Relaxed point defects in ScTaN2 (P63/mmc)

Each is one defect in a periodic cell, named by the atoms that it adds and removes. Nearby atoms may have rearranged, and its site needn't be the most stable one. Unless it was free, the lattice is the bulk crystal's, which may come from another functional.

One N vacancy (N47Sc24Ta24, charge -2, atomic moments summing to 2.1 μB), relaxed in HSE06:
95
Lattice="0 0 10.5906 9.1735 5.2963 0 0 10.5926 0" pbc="T T T"
Sc 4.582 2.649 0.003
Sc 3.055 5.293 0.002
Sc 1.526 7.947 0.002
Sc 4.589 7.943 0.005
Sc 6.116 10.591 0.002
Sc 7.644 13.246 0.005
N 1.529 0.882 1.305
N 3.054 3.53 1.313
N 6.115 3.532 1.312
N 1.525 6.179 1.312
N 4.587 6.179 1.312
N 7.642 6.179 1.307
N -0.001 8.829 1.311
N 3.055 8.828 1.313
N 6.116 8.827 1.311
N 9.172 8.829 1.305
N 4.584 11.474 1.312
N 7.644 11.473 1.312
Ta 3.05 1.763 2.644
Ta 1.522 4.411 2.644
Ta 4.582 4.413 2.644
Ta 7.641 4.414 2.645
Ta 3.053 7.06 2.645
Ta 6.113 7.061 2.646
Ta 9.168 7.06 2.639
Ta 1.523 9.71 2.643
Ta 4.58 9.708 2.645
Ta 7.64 9.707 2.643
Ta 6.11 12.358 2.645
Ta 9.167 12.356 2.646
N 3.054 3.529 3.976
N 6.112 3.532 3.977
N 1.524 6.176 3.977
N 4.585 6.177 3.977
N 7.636 6.175 3.962
N 3.056 8.829 3.976
N 6.116 8.825 3.972
N 9.172 8.832 3.962
N 1.532 11.472 3.963
N 4.582 11.473 3.977
N 7.644 11.474 3.976
N 9.171 14.126 3.972
Sc 1.513 2.64 5.317
Sc 4.576 2.647 5.298
Sc -0.001 5.276 5.303
Sc 3.05 5.289 5.296
Sc 6.13 5.305 5.301
Sc 9.172 5.316 5.322
Sc 4.596 7.942 5.296
Sc 7.661 7.934 5.324
Sc 1.523 7.956 5.295
Sc 3.04 10.603 5.304
Sc 6.123 10.582 5.295
Sc 7.646 13.25 5.296
N 1.533 4.437 6.617
N 4.582 4.412 6.611
N 3.056 7.063 6.613
N 6.093 7.055 6.619
N 1.545 9.692 6.617
N 4.591 9.708 6.609
N 7.637 9.735 6.617
N 3.078 12.352 6.617
N 6.114 12.357 6.612
N 9.172 12.365 6.609
N 7.626 14.991 6.619
Ta 3.051 3.527 7.941
Ta 0 3.572 7.937
Ta 1.534 6.189 7.945
Ta 4.581 6.179 7.946
Ta 7.614 6.161 7.94
Ta 0.003 8.836 7.94
Ta 3.065 8.82 7.943
Ta 6.124 8.826 7.939
Ta 1.564 11.455 7.937
Ta 4.597 11.476 7.944
Ta 7.642 11.486 7.943
Ta 6.113 14.118 7.947
N 9.17 7.062 9.228
N 3.068 1.776 9.283
N 1.542 4.418 9.283
N 4.58 4.41 9.276
N 3.056 7.062 9.282
N 6.101 7.074 9.283
N 1.525 9.692 9.283
N 4.589 9.708 9.275
N 7.626 9.717 9.282
N 6.114 12.358 9.282
N 9.172 12.363 9.276
N 7.648 14.989 9.283
Sc 1.521 2.644 10.564
Sc 6.118 5.299 10.575
Sc 9.172 5.308 10.562
Sc 7.652 7.939 10.562
Sc 3.05 10.595 10.577
Sc 9.171 10.586 10.576

One interstitial H atom (HN48Sc24Ta24, charge -1), loosely relaxed in r2SCAN:
97
Lattice="0 0 10.5906 9.1735 5.2963 0 0 10.5926 0" pbc="T T T"
Sc 4.526 2.614 0
Sc 0.01 5.286 0.004
Sc 6.102 5.287 0.003
Sc 7.656 7.938 0.001
Sc 1.529 7.959 0.001
Sc 4.582 7.958 0.004
Sc 7.63 13.234 0.004
H 3.051 1.763 0.545
N 0.015 3.521 1.318
N 6.098 3.521 1.319
N 1.527 6.192 1.318
N 4.585 6.189 1.318
N 7.634 6.172 1.317
N 3.058 8.846 1.318
N 6.125 8.819 1.318
N 7.654 11.469 1.317
N 9.163 14.118 1.317
N 1.433 0.828 1.364
N 3.056 3.636 1.362
N 4.676 11.421 1.361
Ta 3.052 1.763 2.67
Ta 1.523 4.427 2.657
Ta 4.582 4.426 2.659
Ta 7.631 4.406 2.653
Ta 3.054 7.071 2.654
Ta 6.111 7.059 2.652
Ta 9.155 7.052 2.659
Ta 1.51 9.701 2.658
Ta 4.595 9.699 2.658
Ta 7.648 9.704 2.655
Ta 6.124 12.349 2.659
Ta 9.168 12.358 2.652
N 1.52 0.877 3.983
N 3.056 3.538 3.983
N 6.119 3.532 3.984
N 1.523 6.182 3.986
N 4.589 6.183 3.987
N 7.634 6.18 3.986
N 3.056 8.818 3.986
N 6.115 8.82 3.986
N 9.165 8.83 3.985
N 4.593 11.47 3.983
N 7.649 11.475 3.987
N 9.169 14.115 3.986
Sc 1.532 2.645 5.276
Sc 4.582 2.645 5.283
Sc 3.056 5.296 5.293
Sc 6.116 5.296 5.302
Sc 9.172 5.296 5.292
Sc 1.528 7.942 5.299
Sc 4.583 7.943 5.301
Sc 7.642 7.945 5.298
Sc 3.057 10.597 5.277
Sc 6.114 10.591 5.293
Sc 9.17 10.591 5.301
Sc 7.645 13.241 5.302
N 3.056 1.765 6.563
N 1.527 4.421 6.606
N 4.586 4.418 6.605
N 7.641 4.412 6.614
N 3.056 7.068 6.613
N 6.116 7.061 6.617
N 9.167 7.06 6.606
N 1.524 9.705 6.606
N 4.591 9.706 6.606
N 7.649 9.707 6.613
N 6.12 12.356 6.605
N 9.172 12.36 6.617
Ta 1.531 0.883 7.914
Ta 0.007 3.53 7.941
Ta 3.059 3.535 7.914
Ta 6.114 3.53 7.943
Ta 1.532 6.183 7.946
Ta 4.587 6.183 7.946
Ta 7.646 6.178 7.945
Ta 0.001 8.829 7.944
Ta 3.061 8.833 7.942
Ta 6.122 8.827 7.946
Ta 4.592 11.474 7.915
Ta 7.649 11.473 7.946
N 3.064 1.768 9.105
N 0.009 1.76 9.275
N 1.536 4.408 9.275
N 4.577 4.406 9.277
N 7.634 4.408 9.277
N 3.055 7.071 9.277
N 6.112 7.06 9.285
N 1.528 9.722 9.275
N 4.585 9.719 9.275
N 7.652 9.703 9.277
N 6.104 12.354 9.277
N 9.171 12.358 9.285
Sc 1.584 2.615 10.583
Sc 3.056 5.308 10.589
Sc 9.163 5.291 10.589
Sc 6.124 10.585 10.589
Sc 3.055 10.657 10.583
